Relaxed surfaces of Ru3Al2Ge2 (I4/mmm)

Miller indices refer to the conventional cell with roughly a = 3.1 Å, c = 20.0 Å. A slab's termination, or an adsorbate's site, needn't be the most stable one. Unless it was free, the lattice is the bulk crystal's, which may come from another functional.

A (001) slab (2 Al, 2 Ge and 3 Ru atoms), relaxed in RPBE:
7
Lattice="3.1445 0 0 0 3.1445 0 0 0 22.9137" pbc="T T F"
Ge 0 0 7.198
Ru 1.572 1.572 8.483
Al 0 0 10.049
Ru 1.572 1.572 11.457
Al 0 0 12.865
Ru 1.572 1.572 14.43
Ge 0 0 15.716

A (001) slab with H added as an adsorbate (8 Al, 8 Ge, 1 H and 12 Ru atoms), relaxed in RPBE with the first 16 atoms held:
29
Lattice="6.2889 0 0 0 6.2889 0 0 0 22.9137" pbc="T T F"
Ge 0 0 5.948
Ge 3.144 0 5.948
Ge 0 3.144 5.948
Ge 3.144 3.144 5.948
Ru 1.572 1.572 7.233
Ru 4.717 1.572 7.233
Ru 1.572 4.717 7.233
Ru 4.717 4.717 7.233
Al 0 0 8.799
Al 3.144 0 8.799
Al 0 3.144 8.799
Al 3.144 3.144 8.799
Ru 1.572 1.572 10.207
Ru 4.717 1.572 10.207
Ru 1.572 4.717 10.207
Ru 4.717 4.717 10.207
Al 0 0 11.579
Al 3.144 0 11.591
Al 0 3.144 11.591
Al 3.144 3.144 11.599
Ru 1.557 1.557 13.21
Ru 4.732 1.557 13.21
Ru 1.557 4.732 13.21
Ru 4.732 4.732 13.21
Ge 3.144 0 14.442
Ge 0 3.144 14.442
Ge 0 0 14.496
Ge 3.144 3.144 14.473
H 0 0 16.052

A (001) slab with H added as an adsorbate (8 Al, 8 Ge, 1 H and 12 Ru atoms), relaxed in RPBE with the first 16 atoms held:
29
Lattice="6.2889 0 0 0 6.2889 0 0 0 22.9137" pbc="T T F"
Ge 0 0 5.948
Ge 3.144 0 5.948
Ge 0 3.144 5.948
Ge 3.144 3.144 5.948
Ru 1.572 1.572 7.233
Ru 4.717 1.572 7.233
Ru 1.572 4.717 7.233
Ru 4.717 4.717 7.233
Al 0 0 8.799
Al 3.144 0 8.799
Al 0 3.144 8.799
Al 3.144 3.144 8.799
Ru 1.572 1.572 10.207
Ru 4.717 1.572 10.207
Ru 1.572 4.717 10.207
Ru 4.717 4.717 10.207
Al 0.013 0.013 11.601
Al 3.132 0.013 11.601
Al 0.013 3.132 11.601
Al 3.132 3.132 11.601
Ru 4.717 4.717 13.109
Ru 1.572 1.572 13.209
Ru 4.717 1.572 13.209
Ru 1.572 4.717 13.209
Ge 3.177 3.177 14.483
Ge 6.257 3.177 14.483
Ge 3.177 6.257 14.483
Ge 6.257 6.257 14.483
H 1.572 1.572 14.873

A (001) slab with CO added as an adsorbate (8 Al, 1 C, 8 Ge, 1 O and 12 Ru atoms), relaxed in RPBE with the first 16 atoms held:
30
Lattice="6.2889 0 0 0 6.2889 0 0 0 22.9137" pbc="T T F"
Ge 0 0 5.948
Ge 3.144 0 5.948
Ge 0 3.144 5.948
Ge 3.144 3.144 5.948
Ru 1.572 1.572 7.233
Ru 4.717 1.572 7.233
Ru 1.572 4.717 7.233
Ru 4.717 4.717 7.233
Al 0 0 8.799
Al 3.144 0 8.799
Al 0 3.144 8.799
Al 3.144 3.144 8.799
Ru 1.572 1.572 10.207
Ru 4.717 1.572 10.207
Ru 1.572 4.717 10.207
Ru 4.717 4.717 10.207
Al 0 0 11.612
Al 3.145 0 11.574
Al 0 3.144 11.575
Al 3.145 3.144 11.612
Ru 1.572 1.572 13.188
Ru 4.717 1.572 13.188
Ru 1.572 4.717 13.186
Ru 4.717 4.717 13.188
Ge 3.144 -0.001 14.372
Ge 0.001 3.145 14.373
Ge 3.143 3.145 14.536
Ge 0 6.288 14.537
C 1.279 6.195 18.495
O 0.734 0.662 19.152

A (001) slab with CO added as an adsorbate (8 Al, 1 C, 8 Ge, 1 O and 12 Ru atoms), relaxed in RPBE with the first 16 atoms held:
30
Lattice="6.2889 0 0 0 6.2889 0 0 0 22.9137" pbc="T T F"
Ge 0 0 5.948
Ge 3.144 0 5.948
Ge 0 3.144 5.948
Ge 3.144 3.144 5.948
Ru 1.572 1.572 7.233
Ru 4.717 1.572 7.233
Ru 1.572 4.717 7.233
Ru 4.717 4.717 7.233
Al 0 0 8.799
Al 3.144 0 8.799
Al 0 3.144 8.799
Al 3.144 3.144 8.799
Ru 1.572 1.572 10.207
Ru 4.717 1.572 10.207
Ru 1.572 4.717 10.207
Ru 4.717 4.717 10.207
Al 3.156 0 11.594
Al 6.278 0 11.594
Al 3.171 3.145 11.592
Al 6.262 3.145 11.592
Ru 1.572 1.573 13.153
Ru 1.572 4.717 13.156
Ru 4.717 1.535 13.268
Ru 4.717 4.751 13.27
Ge 0.029 3.144 14.43
Ge 3.115 3.144 14.429
Ge 0.091 0.001 14.517
Ge 3.053 0.001 14.518
C 1.569 6.28 16.261
O 1.569 6.25 17.432
